Relaxed structures from a DFT study of a vacancy of As next to interstitial H in InGaAs2 (P-4m2); In and Ga in alternate (001) planes (the real alloy is mostly random)

They can include metastable forms, forms that only their symmetry keeps from distorting, and reference structures, such as a clean host or a free molecule. Many lattices were held, and may come from another functional. Learned potentials proposed many of the starting structures, and made any amorphous part.

A supercell with the defect (107 As, 54 Ga, 1 H and 54 In atoms), relaxed in r2SCAN:
216
Lattice="12.459 -12.459 0 12.459 12.459 0 0 0 17.7673" pbc="T T T"
In 4.155 -4.151 0
In 8.308 -4.151 0.007
In 12.426 -4.155 0.049
In 16.644 -4.155 0.049
In 20.763 -4.151 0.007
In 0.026 0.009 0
In 4.127 0.009 0
In 12.445 0.013 0.006
In 16.625 0.013 0.006
In 12.457 8.308 0
As 12.506 -10.337 1.562
As 8.333 -6.238 1.597
As 12.476 -6.236 1.627
As 16.596 -6.236 1.627
As 4.148 -2.073 1.607
As 8.303 -2.07 1.608
As 12.461 -2.055 1.621
As 16.61 -2.055 1.621
As 20.767 -2.069 1.608
As 4.106 2.122 1.562
As 8.275 2.086 1.594
As 12.45 2.089 1.608
As 16.621 2.089 1.608
As 20.796 2.086 1.594
As 8.279 6.221 1.597
As 12.451 6.228 1.605
As 16.62 6.228 1.605
As 12.463 10.386 1.607
Ga 10.422 -10.367 2.924
Ga 6.244 -6.241 2.946
Ga 6.19 2.092 2.924
Ga 10.363 2.086 2.949
Ga 18.708 2.087 2.949
Ga 10.368 6.218 2.946
Ga 10.396 -6.229 2.961
Ga 14.535 -6.171 2.993
Ga 18.675 -6.228 2.961
Ga 6.224 -2.08 2.958
Ga 10.377 -2.069 2.966
Ga 14.535 -2.063 2.979
Ga 18.694 -2.069 2.966
Ga 2.076 2.035 2.964
Ga 14.535 2.086 2.958
Ga 14.536 6.219 2.955
Ga 10.388 10.38 2.958
Ga 14.535 10.37 2.965
As 10.396 -8.308 4.309
As 14.536 -8.305 4.296
As 6.238 -4.163 4.305
As 10.389 -4.148 4.314
As 18.682 -4.147 4.314
As 2.076 -0.024 4.336
As 6.211 0.01 4.295
As 10.37 0.012 4.311
As 14.535 0.017 4.323
As 18.701 0.012 4.311
As 22.86 0.01 4.296
As 6.216 4.151 4.308
As 10.372 4.153 4.313
As 14.535 4.153 4.319
As 18.699 4.153 4.313
As 10.374 8.296 4.305
As 14.535 8.291 4.313
As 14.536 -4.115 4.357
In 8.322 -8.309 5.914
In 12.476 -8.307 5.91
In 16.595 -8.307 5.911
In 8.312 -4.155 5.915
In 20.759 -4.155 5.915
In 12.448 -4.133 5.941
In 16.623 -4.133 5.941
In 4.158 -0.018 5.929
In 8.285 0.007 5.909
In 12.448 0.016 5.919
In 16.623 0.016 5.919
In 20.785 0.007 5.909
In 8.29 4.15 5.914
In 12.451 4.153 5.92
In 16.62 4.153 5.92
In 12.451 8.291 5.911
In 16.62 8.291 5.911
In 12.453 12.441 5.929
As 12.456 -10.386 7.52
As 8.313 -6.233 7.526
As 12.456 -6.228 7.523
As 16.614 -6.228 7.524
As 4.163 -2.099 7.53
As 8.309 -2.076 7.517
As 12.452 -2.055 7.542
As 16.619 -2.055 7.542
As 20.762 -2.076 7.518
As 4.156 2.073 7.52
As 8.3 2.078 7.528
As 12.453 2.083 7.537
As 16.617 2.083 7.537
As 20.771 2.078 7.528
As 8.298 6.226 7.526
As 12.453 6.224 7.534
As 16.618 6.224 7.534
As 12.449 10.36 7.53
Ga 6.24 -6.241 8.885
Ga 10.387 -6.24 8.882
Ga 14.535 -6.227 8.865
Ga 6.244 -2.101 8.88
Ga 10.375 -2.063 8.891
Ga 14.535 -2.058 8.884
Ga 18.696 -2.063 8.891
Ga 2.076 2.049 8.862
Ga 6.225 2.069 8.882
Ga 10.373 2.075 8.888
Ga 14.535 2.078 8.886
Ga 18.698 2.075 8.888
Ga 22.846 2.069 8.882
Ga 6.225 6.219 8.882
Ga 10.372 6.218 8.885
Ga 14.535 6.217 8.883
Ga 10.368 10.358 8.88
Ga 14.535 10.351 8.87
As 10.389 -8.311 10.245
As 14.535 -8.316 10.199
As 6.246 -4.173 10.249
As 10.37 -4.156 10.235
As 18.701 -4.156 10.235
As 14.535 -4.15 10.226
As 2.076 -0.031 10.211
As 6.244 -0.021 10.218
As 22.827 -0.021 10.218
As 6.223 4.148 10.245
As 10.369 4.148 10.248
As 14.535 4.148 10.248
As 18.702 4.148 10.248
As 10.366 8.286 10.249
As 14.535 8.285 10.245
As 10.366 0.008 10.256
As 14.535 0.009 10.252
As 18.705 0.008 10.256
In 12.488 -8.36 11.824
In 12.456 -4.128 11.822
In 16.615 -4.128 11.822
In 4.163 -0.054 11.801
In 4.124 4.099 11.824
In 12.451 4.148 11.848
In 16.62 4.148 11.848
In 12.45 8.278 11.847
In 16.621 8.277 11.847
In 12.449 12.405 11.801
In 8.318 -8.31 11.862
In 8.316 -4.165 11.874
In 8.287 0.015 11.868
In 12.45 0.018 11.852
In 16.621 0.018 11.852
In 20.784 0.015 11.869
In 8.294 4.149 11.862
In 8.296 8.294 11.874
As 12.463 -10.448 13.396
As 12.453 -6.25 13.431
As 16.617 -6.249 13.431
As 4.154 -2.104 13.444
As 4.15 2.01 13.396
As 12.458 10.355 13.444
As 8.349 -6.244 13.487
As 8.304 -2.075 13.46
As 12.457 -2.068 13.455
As 16.613 -2.068 13.455
As 20.767 -2.075 13.46
As 8.264 2.09 13.487
As 12.445 2.085 13.471
As 16.626 2.085 13.471
As 20.807 2.09 13.488
As 8.263 6.215 13.487
As 12.444 6.211 13.469
As 16.627 6.211 13.469
Ga 14.535 -5.784 14.558
Ga 2.077 1.93 14.723
Ga 10.452 -10.364 14.824
Ga 6.254 -6.245 14.822
Ga 6.222 -2.08 14.81
Ga 10.378 -2.072 14.812
Ga 18.692 -2.072 14.812
Ga 14.535 -2.002 14.801
Ga 6.161 2.095 14.824
Ga 10.355 2.086 14.82
Ga 14.535 2.096 14.811
Ga 18.716 2.086 14.82
Ga 10.358 6.214 14.822
Ga 14.536 6.203 14.812
Ga 14.535 10.321 14.799
Ga 10.39 10.379 14.81
Ga 10.417 -6.259 14.872
Ga 18.654 -6.258 14.872
H 14.537 -9.251 15.633
As 2.077 -0.086 16.131
As 10.711 -8.312 16.236
As 6.235 -4.158 16.162
As 10.39 -4.148 16.168
As 18.68 -4.148 16.168
As 14.535 -4.046 16.222
As 6.205 0.001 16.159
As 10.371 0.002 16.166
As 14.535 0.038 16.176
As 18.7 0.003 16.166
As 22.866 0.001 16.159
As 5.902 4.147 16.235
As 14.535 4.149 16.183
As 10.279 4.151 16.193
As 18.792 4.151 16.192
As 10.377 8.301 16.162
As 14.536 8.266 16.163
In 8.504 -8.306 17.743
In 13.049 -8.245 17.733
In 16.023 -8.244 17.732
In 8.108 4.153 17.743
In 8.281 0.003 17.762
In 20.79 0.004 17.761
In 12.41 4.157 17.758
In 16.661 4.157 17.758
